Relaxed point defects in BaLa2O4 (Fd-3m)

Each is one defect in a periodic cell, named by the atoms that it adds and removes. Nearby atoms may have rearranged, and its site needn't be the most stable one. Unless it was free, the lattice is the bulk crystal's, which may come from another functional.

P in place of one O atom (Ba8La16O31P, charge -1), loosely relaxed in r2SCAN:
56
Lattice="0 0 10.494 0 -10.494 0 10.494 0 0" pbc="T T T"
La 5.252 -10.47 0.021
La 0.026 -5.24 0.025
O 7.759 -10.284 0.202
O 5.541 -8.059 0.195
O 2.435 -4.946 0.197
O 0.203 -2.73 0.197
Ba 0.826 -9.665 0.827
Ba 6.568 -3.923 1.309
O 5.538 -10.293 2.431
O 7.768 -8.055 2.428
O 0.194 -4.95 2.432
O 2.431 -2.713 2.431
P 2.497 -7.986 2.508
La 5.35 -7.844 2.649
La 2.653 -5.13 2.648
La 10.481 -2.612 2.645
La 7.878 -0.007 2.649
O 5.074 -5.419 2.826
O 8.047 -2.442 2.823
O 10.237 -0.252 2.892
Ba 9.351 -6.602 3.887
Ba 3.892 -1.138 3.889
O 5.069 -7.665 5.075
O 2.826 -5.42 5.073
O 10.296 -2.406 5.094
O 8.083 -0.194 5.093
La 7.857 -2.631 5.237
La 0.03 -10.457 5.258
La 5.256 -5.234 5.257
La 2.647 -7.842 5.365
O 7.696 -5.065 5.426
O 5.424 -2.793 5.425
O 2.436 -10.297 5.543
O 0.193 -8.052 5.542
Ba 6.57 -9.182 6.563
Ba 1.309 -3.923 6.566
O 7.653 -2.841 7.65
O 5.423 -5.063 7.698
O 0.201 -10.295 7.767
O 2.432 -8.059 7.781
La 10.482 -7.85 7.877
La 7.858 -5.255 7.859
La 5.241 -2.628 7.86
La 2.648 -0.009 7.878
O 8.049 -7.669 8.042
O 2.825 -2.444 8.045
O 10.298 -5.401 8.076
O 5.095 -0.192 8.074
Ba 9.12 -1.365 9.129
Ba 3.893 -6.597 9.354
O 10.239 -7.603 10.236
O 2.891 -0.25 10.237
O 8.081 -5.392 10.295
O 5.097 -2.414 10.297
La 7.881 -7.837 10.476
La 2.651 -2.609 10.478

P in place of one O atom (Ba8La16O31P, charge +1), loosely relaxed in r2SCAN:
56
Lattice="0 0 10.494 0 -10.494 0 10.494 0 0" pbc="T T T"
La 2.658 -2.694 0.013
La 5.225 -0.031 0.008
O 5.516 -8.131 0.076
La 0.046 -5.447 0.198
O 0.258 -2.924 0.197
O 7.664 -10.367 0.253
O 2.637 -5.248 0.547
Ba 1.074 -9.496 1.051
P 2.506 -6.896 1.198
Ba 6.576 -3.957 1.341
O 5.335 -10.14 2.428
O 7.585 -7.973 2.417
La 5.275 -7.728 2.51
O 2.425 -2.576 2.451
O 0.206 -4.867 2.62
La 10.401 -2.534 2.587
La 7.778 -10.441 2.684
O 7.996 -2.37 2.835
O 10.17 -0.122 2.876
O 5.025 -5.317 2.962
La 2.627 -4.803 3.059
Ba 9.209 -6.555 3.932
Ba 4.032 -1.217 4.004
O 4.987 -7.708 4.957
O 10.298 -2.384 5.049
O 8.027 -0.182 5.097
La 10.463 -10.477 5.266
O 2.845 -5.441 5.289
La 5.359 -5.299 5.344
La 7.879 -2.62 5.275
O 2.424 -10.267 5.414
O 0.235 -8.036 5.434
La 2.617 -7.882 5.358
O 7.755 -5.059 5.503
O 5.457 -2.863 5.483
Ba 6.524 -9.173 6.548
Ba 1.21 -3.92 6.659
O 2.484 -8.134 7.597
O 0.214 -10.34 7.721
O 5.571 -5.046 7.739
O 7.724 -2.814 7.708
La 2.628 -0.1 7.847
La 10.471 -7.901 7.873
La 5.285 -2.642 7.904
O 8.066 -7.661 8.004
La 7.971 -5.222 7.954
O 2.834 -2.514 8.09
O 5.045 -0.212 8.061
O 10.413 -5.498 8.249
Ba 4.04 -6.67 9.07
Ba 9.19 -1.367 9.228
O 10.163 -7.874 10.212
O 2.802 -0.363 10.237
O 5.067 -2.469 10.334
La 7.846 -7.929 10.437
O 8.169 -5.477 10.401

P in place of one O atom (Ba8La16O31P, charge +3), loosely relaxed in r2SCAN:
56
Lattice="0 0 10.494 0 -10.494 0 10.494 0 0" pbc="T T T"
La 2.772 -2.636 0.007
La 5.434 -0.031 0.046
O 5.506 -8.077 0.158
O 2.436 -5.035 0.216
O 0.32 -2.558 0.245
O 8.04 -10.15 0.35
Ba 0.77 -9.724 0.472
Ba 6.607 -3.909 1.395
O 7.534 -7.847 2.43
O 0.159 -4.862 2.356
O 5.656 -10.262 2.491
La 5.319 -7.858 2.536
O 2.493 -2.88 2.492
La 2.569 -5.144 2.608
La 0.059 -2.554 2.64
La 7.989 -10.279 2.75
O 4.946 -5.495 2.749
O 8.187 -2.228 2.77
O 0.251 -10.396 3.199
P 0.585 -8.752 3.323
Ba 9.114 -6.347 3.818
Ba 3.914 -1.189 3.898
O 0.246 -8.335 4.909
O 5.021 -7.744 4.958
O 2.736 -5.642 4.968
O 10.311 -2.506 5.096
La 5.199 -5.24 5.198
La 7.792 -2.607 5.159
O 8.227 -0.176 5.165
La 2.765 -7.985 5.392
O 7.57 -5.009 5.37
O 5.375 -2.814 5.355
O 2.441 -10.384 5.644
La 0.048 -0.311 5.704
Ba 6.596 -9.149 6.539
Ba 1.452 -3.967 6.543
O 5.408 -5.054 7.6
O 7.66 -2.812 7.552
O 2.439 -8.026 7.665
La 10.485 -7.76 7.824
La 7.846 -5.199 7.793
La 5.27 -2.623 7.824
La 2.808 -10.476 7.986
O 0.28 -10.239 8.048
O 8.115 -7.632 8.011
O 10.316 -5.39 7.97
O 2.862 -2.396 8.111
O 5.2 -0.179 8.129
Ba 3.963 -6.529 9.204
Ba 9.031 -1.429 9.2
O 10.347 -7.52 10.08
O 8.111 -5.321 10.258
O 5.209 -2.434 10.286
La 0.025 -5.12 10.406
O 3.054 -0.211 10.391
La 7.891 -7.751 10.453

P in place of one O atom (Ba8La16O31P, atomic moments summing to 0.5 μB), relaxed in r2SCAN:
56
Lattice="0 0 10.494 0 -10.494 0 10.494 0 0" pbc="T T T"
La 5.248 -10.467 0.025
La 0.023 -5.239 0.034
O 7.781 -10.277 0.213
O 5.503 -8.044 0.219
O 2.45 -4.999 0.244
O 0.223 -2.697 0.201
Ba 0.736 -9.765 0.723
Ba 6.568 -3.929 1.317
O 5.505 -10.273 2.448
O 7.722 -8.043 2.446
O 0.208 -4.938 2.441
O 2.453 -2.744 2.447
P 2.326 -8.001 2.493
La 5.365 -7.844 2.649
La 10.479 -2.598 2.646
La 2.646 -5.079 2.68
La 7.867 -0.003 2.657
O 5.045 -5.441 2.816
O 8.054 -2.428 2.814
O 10.243 -0.226 2.886
Ba 9.359 -6.609 3.882
Ba 3.928 -1.193 3.927
O 5.045 -7.672 5.052
O 2.836 -5.409 5.08
O 10.312 -2.394 5.09
O 8.086 -0.191 5.095
La 7.88 -2.634 5.229
La 0.023 -10.456 5.253
La 5.284 -5.232 5.256
La 2.647 -7.809 5.413
O 7.71 -5.072 5.417
O 5.442 -2.803 5.42
O 2.449 -10.246 5.493
O 0.209 -8.051 5.553
Ba 6.568 -9.173 6.56
Ba 1.305 -3.918 6.574
O 7.657 -2.854 7.634
O 2.452 -8.042 7.748
O 5.44 -5.066 7.686
O 0.222 -10.289 7.794
La 10.477 -7.845 7.892
La 7.879 -5.26 7.853
La 5.256 -2.63 7.858
La 2.663 -0.018 7.864
O 2.836 -2.442 8.047
O 8.053 -7.676 8.06
O 10.311 -5.403 8.095
O 5.102 -0.192 8.08
Ba 9.099 -1.386 9.106
Ba 3.93 -6.562 9.295
O 2.889 -0.26 10.231
O 10.239 -7.604 10.263
O 8.085 -5.393 10.296
O 5.102 -2.41 10.297
La 7.863 -7.833 10.484
La 2.663 -2.627 10.47

P in place of one O atom (Ba8La16O31P, charge +2, atomic moments summing to 0.6 μB), loosely relaxed in r2SCAN:
56
Lattice="0 0 10.494 0 -10.494 0 10.494 0 0" pbc="T T T"
La 2.68 -2.661 0.011
La 5.244 -0.007 0.019
La 10.43 -5.308 0.133
O 5.515 -8.074 0.153
O 0.262 -2.866 0.214
O 7.701 -10.325 0.251
O 2.634 -5.428 0.531
Ba 0.982 -9.579 0.985
P 2.586 -6.982 1.138
Ba 6.539 -3.958 1.35
O 5.362 -10.158 2.442
O 7.613 -7.989 2.453
O 2.425 -2.613 2.452
La 5.342 -7.763 2.582
O 0.259 -4.943 2.56
La 10.411 -2.556 2.635
La 7.798 -10.472 2.684
O 8.014 -2.393 2.82
O 4.976 -5.358 2.929
O 10.194 -0.164 2.887
La 2.622 -4.828 3.054
Ba 9.223 -6.553 3.946
Ba 4.011 -1.215 4.004
O 4.988 -7.703 4.998
O 10.3 -2.409 5.06
O 8.031 -0.195 5.091
La 10.456 -10.492 5.282
La 2.602 -7.893 5.348
O 2.827 -5.452 5.27
La 5.332 -5.273 5.326
La 7.872 -2.626 5.261
O 2.41 -10.273 5.435
O 0.22 -8.048 5.46
O 7.728 -5.066 5.48
O 5.447 -2.849 5.469
Ba 6.548 -9.178 6.554
Ba 1.233 -3.908 6.667
O 2.469 -8.123 7.587
O 5.549 -5.03 7.71
O 7.708 -2.813 7.683
O 0.21 -10.303 7.763
La 10.486 -7.873 7.888
La 7.942 -5.218 7.91
La 5.285 -2.627 7.893
La 2.629 -0.083 7.853
O 8.068 -7.657 8.041
O 2.841 -2.495 8.112
O 5.048 -0.184 8.084
O 10.375 -5.455 8.226
Ba 4.104 -6.712 8.977
Ba 9.163 -1.369 9.202
O 10.219 -7.716 10.289
O 5.065 -2.448 10.337
O 2.82 -0.364 10.267
O 8.126 -5.438 10.38
La 7.859 -7.909 10.458
